Relaxed structures from a DFT study of these cases:
- WCl5 adsorbed on bare Cu(111)
- the reaction WCl5 → WCl4* + Cl* on bare Cu(111)

They can include metastable forms and reference structures, such as a clean host or a free molecule. Learned potentials proposed many of the starting structures, and made any amorphous part.

A slab (Cl5Cu64W, net moment 2.4 μB), relaxed in r2SCAN+rVV10 with the first 32 atoms held:
70
Lattice="10.07 0 0 -5.035 8.7209 0 0 0 25" pbc="T T F"
Cu 0 1.454 6
Cu 2.518 1.454 6
Cu 5.035 1.454 6
Cu 7.552 1.454 6
Cu -1.259 3.634 6
Cu 1.259 3.634 6
Cu 3.776 3.634 6
Cu 6.294 3.634 6
Cu -2.518 5.814 6
Cu 0 5.814 6
Cu 2.518 5.814 6
Cu 5.035 5.814 6
Cu -3.776 7.994 6
Cu -1.259 7.994 6
Cu 1.259 7.994 6
Cu 3.776 7.994 6
Cu 1.259 0.727 8.056
Cu 3.776 0.727 8.056
Cu 6.294 0.727 8.056
Cu 8.811 0.727 8.056
Cu 0 2.907 8.056
Cu 2.518 2.907 8.056
Cu 5.035 2.907 8.056
Cu 7.552 2.907 8.056
Cu -1.259 5.087 8.056
Cu 1.259 5.087 8.056
Cu 3.776 5.087 8.056
Cu 6.294 5.087 8.056
Cu -2.518 7.267 8.056
Cu 0 7.267 8.056
Cu 2.518 7.267 8.056
Cu 5.035 7.267 8.056
Cu 7.548 0.003 10.074
Cu -1.257 2.191 10.107
Cu 1.253 2.188 10.093
Cu 3.773 2.189 10.094
Cu 6.282 2.191 10.107
Cu 7.548 4.32 10.106
Cu -0.016 4.376 10.14
Cu 2.513 4.362 10.091
Cu 5.041 4.376 10.14
Cu 1.243 6.537 10.102
Cu 3.783 6.537 10.103
Cu -1.248 6.556 10.073
Cu 6.275 6.556 10.073
Cu -5.029 8.72 10.105
Cu -2.522 8.7 10.149
Cu -0.016 8.719 10.104
Cu -2.523 5.797 11.968
Cu 7.545 1.432 12.101
Cu 0.005 1.456 12.11
Cu 2.511 1.466 12.133
Cu 5.016 1.455 12.109
Cu 1.277 3.637 12.127
Cu 3.744 3.637 12.128
Cu 2.512 5.814 12.111
Cu 1.279 8.016 12.1
Cu 3.744 8.017 12.101
Cu -1.256 3.628 12.225
Cu 6.277 3.628 12.223
Cu 0.014 5.843 12.192
Cu 5.011 5.843 12.192
Cu -3.789 8.017 12.198
Cu -1.259 8.017 12.2
Cl -0.754 6.811 14.286
Cl 5.761 6.815 14.291
W -2.535 5.042 14.397
Cl -0.831 3.351 14.517
Cl 5.831 3.354 14.517
Cl -2.524 5.414 16.674

A slab (Cl5Cu64W, net moment 2.4 μB), relaxed in r2SCAN+rVV10 with the first 32 atoms held:
70
Lattice="10.07 0 0 -5.035 8.7209 0 0 0 25" pbc="T T F"
Cu 0 1.454 6
Cu 2.518 1.454 6
Cu 5.035 1.454 6
Cu 7.552 1.454 6
Cu -1.259 3.634 6
Cu 1.259 3.634 6
Cu 3.776 3.634 6
Cu 6.294 3.634 6
Cu -2.518 5.814 6
Cu 0 5.814 6
Cu 2.518 5.814 6
Cu 5.035 5.814 6
Cu -3.776 7.994 6
Cu -1.259 7.994 6
Cu 1.259 7.994 6
Cu 3.776 7.994 6
Cu 1.259 0.727 8.056
Cu 3.776 0.727 8.056
Cu 6.294 0.727 8.056
Cu 8.811 0.727 8.056
Cu 0 2.907 8.056
Cu 2.518 2.907 8.056
Cu 5.035 2.907 8.056
Cu 7.552 2.907 8.056
Cu -1.259 5.087 8.056
Cu 1.259 5.087 8.056
Cu 3.776 5.087 8.056
Cu 6.294 5.087 8.056
Cu -2.518 7.267 8.056
Cu 0 7.267 8.056
Cu 2.518 7.267 8.056
Cu 5.035 7.267 8.056
Cu -0.006 0.009 10.106
Cu 2.504 0.004 10.088
Cu 5.033 0.001 10.084
Cu 7.548 0.019 10.12
Cu 1.237 2.193 10.14
Cu 3.766 2.19 10.088
Cu 6.297 2.191 10.109
Cu 8.804 2.151 10.087
Cu 0.022 4.382 10.087
Cu 2.507 4.361 10.107
Cu 5.04 4.355 10.115
Cu 7.529 4.374 10.089
Cu -3.769 6.539 10.115
Cu -1.267 6.532 10.109
Cu 1.24 6.535 10.12
Cu 3.772 6.543 10.086
Cu -1.241 3.623 11.967
Cu 2.537 1.442 12.108
Cu 5.006 1.443 12.102
Cu 3.778 3.634 12.111
Cu 2.525 5.838 12.125
Cu 5.021 5.822 12.125
Cu -3.776 7.992 12.111
Cu -1.264 8.025 12.102
Cu 1.249 8 12.119
Cu 3.759 7.975 12.125
Cu -0.008 1.439 12.221
Cu 7.526 1.447 12.193
Cu 1.267 3.648 12.222
Cu 6.268 3.647 12.192
Cu -2.541 5.83 12.192
Cu -0.008 5.84 12.194
Cl 7.047 2.606 14.284
Cl -1.25 5.676 14.284
W -0.599 3.252 14.39
Cl 0.012 0.931 14.517
Cl 1.717 3.884 14.515
Cl -0.92 3.438 16.668

A slab (Cl5Cu64W, net moment 2.4 μB), relaxed in r2SCAN+rVV10 with the first 32 atoms held:
70
Lattice="10.07 0 0 -5.035 8.7209 0 0 0 25" pbc="T T F"
Cu 0 1.454 6
Cu 2.518 1.454 6
Cu 5.035 1.454 6
Cu 7.552 1.454 6
Cu -1.259 3.634 6
Cu 1.259 3.634 6
Cu 3.776 3.634 6
Cu 6.294 3.634 6
Cu -2.518 5.814 6
Cu 0 5.814 6
Cu 2.518 5.814 6
Cu 5.035 5.814 6
Cu -3.776 7.994 6
Cu -1.259 7.994 6
Cu 1.259 7.994 6
Cu 3.776 7.994 6
Cu 1.259 0.727 8.056
Cu 3.776 0.727 8.056
Cu 6.294 0.727 8.056
Cu 8.811 0.727 8.056
Cu 0 2.907 8.056
Cu 2.518 2.907 8.056
Cu 5.035 2.907 8.056
Cu 7.552 2.907 8.056
Cu -1.259 5.087 8.056
Cu 1.259 5.087 8.056
Cu 3.776 5.087 8.056
Cu 6.294 5.087 8.056
Cu -2.518 7.267 8.056
Cu 0 7.267 8.056
Cu 2.518 7.267 8.056
Cu 5.035 7.267 8.056
Cu 5.026 0.001 10.106
Cu 7.547 0.005 10.087
Cu -1.261 2.196 10.114
Cu 1.251 2.175 10.089
Cu 3.773 2.175 10.088
Cu 6.287 2.197 10.114
Cu 7.548 4.342 10.09
Cu -0.015 4.367 10.107
Cu 2.513 4.368 10.085
Cu 5.042 4.366 10.108
Cu 1.24 6.538 10.12
Cu 3.785 6.537 10.12
Cu -1.235 6.557 10.086
Cu 6.26 6.558 10.087
Cu -5.033 8.72 10.107
Cu -2.522 8.703 10.142
Cu -2.524 5.846 11.967
Cu -0.008 1.465 12.11
Cu 2.512 1.486 12.11
Cu 5.03 1.468 12.109
Cu 7.546 1.45 12.125
Cu 1.276 3.625 12.101
Cu 3.745 3.626 12.102
Cu 2.511 5.814 12.12
Cu 1.278 8.001 12.127
Cu 3.746 8.001 12.124
Cu -1.263 3.617 12.191
Cu 6.286 3.617 12.193
Cu 0.011 5.804 12.188
Cu 5.008 5.806 12.19
Cu -3.799 8.005 12.227
Cu -1.246 8.005 12.22
Cl -0.729 4.801 14.284
Cl 5.789 4.813 14.281
W -2.498 6.58 14.389
Cl -4.203 8.267 14.522
Cl -0.787 8.263 14.517
Cl -2.505 6.206 16.665

A slab (Cl5Cu64W, net moment 2.4 μB), relaxed in r2SCAN+rVV10 with the first 32 atoms held:
70
Lattice="10.07 0 0 -5.035 8.7209 0 0 0 25" pbc="T T F"
Cu 0 1.454 6
Cu 2.518 1.454 6
Cu 5.035 1.454 6
Cu 7.552 1.454 6
Cu -1.259 3.634 6
Cu 1.259 3.634 6
Cu 3.776 3.634 6
Cu 6.294 3.634 6
Cu -2.518 5.814 6
Cu 0 5.814 6
Cu 2.518 5.814 6
Cu 5.035 5.814 6
Cu -3.776 7.994 6
Cu -1.259 7.994 6
Cu 1.259 7.994 6
Cu 3.776 7.994 6
Cu 1.259 0.727 8.056
Cu 3.776 0.727 8.056
Cu 6.294 0.727 8.056
Cu 8.811 0.727 8.056
Cu 0 2.907 8.056
Cu 2.518 2.907 8.056
Cu 5.035 2.907 8.056
Cu 7.552 2.907 8.056
Cu -1.259 5.087 8.056
Cu 1.259 5.087 8.056
Cu 3.776 5.087 8.056
Cu 6.294 5.087 8.056
Cu -2.518 7.267 8.056
Cu 0 7.267 8.056
Cu 2.518 7.267 8.056
Cu 5.035 7.267 8.056
Cu 10.065 0.003 10.074
Cu 1.26 2.191 10.106
Cu 3.77 2.188 10.093
Cu 6.29 2.189 10.093
Cu 8.8 2.191 10.106
Cu -0.005 4.32 10.105
Cu -2.511 4.376 10.14
Cu 2.502 4.376 10.139
Cu 5.03 4.362 10.09
Cu -3.77 6.537 10.103
Cu 3.761 6.537 10.102
Cu -1.278 6.555 10.072
Cu 1.269 6.556 10.073
Cu -2.512 8.72 10.105
Cu -0.004 8.7 10.148
Cu 2.502 8.719 10.103
Cu -0.006 5.797 11.968
Cu -0.008 1.432 12.101
Cu 2.522 1.456 12.11
Cu 5.027 1.466 12.133
Cu 7.533 1.455 12.108
Cu 3.794 3.637 12.127
Cu 6.261 3.637 12.127
Cu 5.029 5.815 12.111
Cu -3.809 8.017 12.101
Cu 3.796 8.016 12.1
Cu -1.276 3.627 12.224
Cu 1.262 3.629 12.223
Cu -2.542 5.843 12.192
Cu 2.531 5.843 12.191
Cu -1.273 8.017 12.196
Cu 1.258 8.018 12.198
Cl -1.79 6.814 14.29
Cl 1.767 6.814 14.282
W -0.015 5.042 14.394
Cl -1.716 3.352 14.517
Cl 1.694 3.354 14.513
Cl 0.003 5.417 16.67

A slab (Cl5Cu64W, net moment 2.4 μB), relaxed in r2SCAN+rVV10 with the first 32 atoms held:
70
Lattice="10.07 0 0 -5.035 8.7209 0 0 0 25" pbc="T T F"
Cu 0 1.454 6
Cu 2.518 1.454 6
Cu 5.035 1.454 6
Cu 7.552 1.454 6
Cu -1.259 3.634 6
Cu 1.259 3.634 6
Cu 3.776 3.634 6
Cu 6.294 3.634 6
Cu -2.518 5.814 6
Cu 0 5.814 6
Cu 2.518 5.814 6
Cu 5.035 5.814 6
Cu -3.776 7.994 6
Cu -1.259 7.994 6
Cu 1.259 7.994 6
Cu 3.776 7.994 6
Cu 1.259 0.727 8.056
Cu 3.776 0.727 8.056
Cu 6.294 0.727 8.056
Cu 8.811 0.727 8.056
Cu 0 2.907 8.056
Cu 2.518 2.907 8.056
Cu 5.035 2.907 8.056
Cu 7.552 2.907 8.056
Cu -1.259 5.087 8.056
Cu 1.259 5.087 8.056
Cu 3.776 5.087 8.056
Cu 6.294 5.087 8.056
Cu -2.518 7.267 8.056
Cu 0 7.267 8.056
Cu 2.518 7.267 8.056
Cu 5.035 7.267 8.056
Cu -0.002 0.015 10.114
Cu 7.546 0.016 10.114
Cu 1.244 2.186 10.107
Cu 3.772 2.187 10.084
Cu 6.3 2.186 10.108
Cu 8.807 2.161 10.089
Cu 0.024 4.377 10.086
Cu 2.499 4.356 10.12
Cu 5.044 4.356 10.12
Cu 7.519 4.377 10.088
Cu -3.775 6.539 10.107
Cu -1.263 6.523 10.142
Cu 1.25 6.54 10.106
Cu 3.771 6.544 10.087
Cu -2.525 8.715 10.089
Cu -0.002 8.715 10.088
Cu -1.264 3.665 11.966
Cu 2.536 1.444 12.102
Cu 5.004 1.445 12.102
Cu 3.77 3.633 12.12
Cu 2.537 5.82 12.127
Cu 5.004 5.82 12.124
Cu -3.784 8.006 12.11
Cu -1.264 8.027 12.11
Cu 1.254 8.007 12.109
Cu 3.77 7.99 12.125
Cu -0.004 1.436 12.191
Cu 7.545 1.436 12.193
Cu 1.27 3.624 12.191
Cu 6.268 3.625 12.192
Cu -2.539 5.825 12.225
Cu 0.012 5.824 12.22
Cl 0.526 2.619 14.284
Cl 7.042 2.632 14.281
W -1.243 4.399 14.388
Cl -2.946 6.09 14.52
Cl 0.468 6.082 14.512
Cl -1.251 4.024 16.664

A slab (Cl5Cu64W, net moment 2.4 μB), relaxed in r2SCAN+rVV10 with the first 32 atoms held:
70
Lattice="10.07 0 0 -5.035 8.7209 0 0 0 25" pbc="T T F"
Cu 0 1.454 6
Cu 2.518 1.454 6
Cu 5.035 1.454 6
Cu 7.552 1.454 6
Cu -1.259 3.634 6
Cu 1.259 3.634 6
Cu 3.776 3.634 6
Cu 6.294 3.634 6
Cu -2.518 5.814 6
Cu 0 5.814 6
Cu 2.518 5.814 6
Cu 5.035 5.814 6
Cu -3.776 7.994 6
Cu -1.259 7.994 6
Cu 1.259 7.994 6
Cu 3.776 7.994 6
Cu 1.259 0.727 8.056
Cu 3.776 0.727 8.056
Cu 6.294 0.727 8.056
Cu 8.811 0.727 8.056
Cu 0 2.907 8.056
Cu 2.518 2.907 8.056
Cu 5.035 2.907 8.056
Cu 7.552 2.907 8.056
Cu -1.259 5.087 8.056
Cu 1.259 5.087 8.056
Cu 3.776 5.087 8.056
Cu 6.294 5.087 8.056
Cu -2.518 7.267 8.056
Cu 0 7.267 8.056
Cu 2.518 7.267 8.056
Cu 5.035 7.267 8.056
Cu 10.064 0.002 10.087
Cu -1.264 2.189 10.106
Cu 1.252 2.198 10.119
Cu 3.768 2.18 10.085
Cu 6.298 2.185 10.088
Cu -0.002 4.332 10.086
Cu -2.505 4.373 10.141
Cu 2.505 4.371 10.107
Cu 5.036 4.37 10.089
Cu -3.776 6.541 10.107
Cu 3.761 6.535 10.115
Cu -1.29 6.562 10.087
Cu 1.274 6.555 10.09
Cu -2.51 8.714 10.121
Cu -0.002 8.713 10.108
Cu 2.5 8.718 10.114
Cu -0.03 5.804 11.966
Cu 0.004 1.435 12.125
Cu 2.514 1.459 12.119
Cu 5.027 1.484 12.102
Cu 7.54 1.451 12.109
Cu 3.793 3.623 12.102
Cu 6.262 3.621 12.109
Cu 5.02 5.814 12.11
Cu -3.798 8.018 12.126
Cu 3.777 8.001 12.125
Cu -1.263 3.618 12.221
Cu 1.273 3.626 12.189
Cu -2.538 5.829 12.221
Cu 2.53 5.825 12.194
Cu -1.264 8.021 12.191
Cu 1.27 8.009 12.195
Cl 1.756 4.784 14.283
Cl -0.026 7.862 14.279
W -0.67 5.433 14.385
Cl -1.271 3.111 14.517
Cl -2.986 6.065 14.514
Cl -0.352 5.631 16.662

A slab (Cl5Cu64W, net moment 2 μB), relaxed in r2SCAN+rVV10 with the first 32 atoms held:
70
Lattice="10.07 0 0 -5.035 8.7209 0 0 0 25" pbc="T T F"
Cu 0 1.454 6
Cu 2.518 1.454 6
Cu 5.035 1.454 6
Cu 7.552 1.454 6
Cu -1.259 3.634 6
Cu 1.259 3.634 6
Cu 3.776 3.634 6
Cu 6.294 3.634 6
Cu -2.518 5.814 6
Cu 0 5.814 6
Cu 2.518 5.814 6
Cu 5.035 5.814 6
Cu -3.776 7.994 6
Cu -1.259 7.994 6
Cu 1.259 7.994 6
Cu 3.776 7.994 6
Cu 1.259 0.727 8.056
Cu 3.776 0.727 8.056
Cu 6.294 0.727 8.056
Cu 8.811 0.727 8.056
Cu 0 2.907 8.056
Cu 2.518 2.907 8.056
Cu 5.035 2.907 8.056
Cu 7.552 2.907 8.056
Cu -1.259 5.087 8.056
Cu 1.259 5.087 8.056
Cu 3.776 5.087 8.056
Cu 6.294 5.087 8.056
Cu -2.518 7.267 8.056
Cu 0 7.267 8.056
Cu 2.518 7.267 8.056
Cu 5.035 7.267 8.056
Cu 5.031 4.322 10.024
Cu -0.004 0.016 10.137
Cu -1.259 2.191 10.106
Cu 1.25 2.191 10.107
Cu 3.774 2.189 10.104
Cu 6.288 2.188 10.104
Cu -0.004 4.356 10.112
Cu -1.273 6.524 10.125
Cu 1.266 6.523 10.126
Cu -3.741 6.57 10.051
Cu 3.733 6.569 10.051
Cu -2.53 8.717 10.111
Cu -0.004 8.713 10.086
Cu 2.522 8.716 10.112
Cu 2.52 4.369 10.18
Cu 7.542 4.369 10.18
Cu 5.03 5.803 11.835
Cu 2.536 1.435 12.096
Cu 5.029 1.407 12.125
Cu 7.523 1.435 12.096
Cu -0.005 5.839 12.114
Cu -1.258 7.992 12.133
Cu 1.247 7.99 12.133
Cu -0.006 1.454 12.17
Cu 3.796 3.607 12.189
Cu 6.263 3.608 12.191
Cu -1.301 3.653 12.178
Cu 1.29 3.652 12.181
Cu -3.776 8.003 12.189
Cu 3.765 8.002 12.191
Cu -2.555 5.83 12.293
Cu 2.545 5.827 12.295
Cl -0.011 2.992 14.012
W 5.035 5.755 14.148
Cl 5.016 8.146 14.431
Cl 5.056 3.362 14.46
Cl -2.731 5.778 14.707
Cl 2.733 5.753 14.709
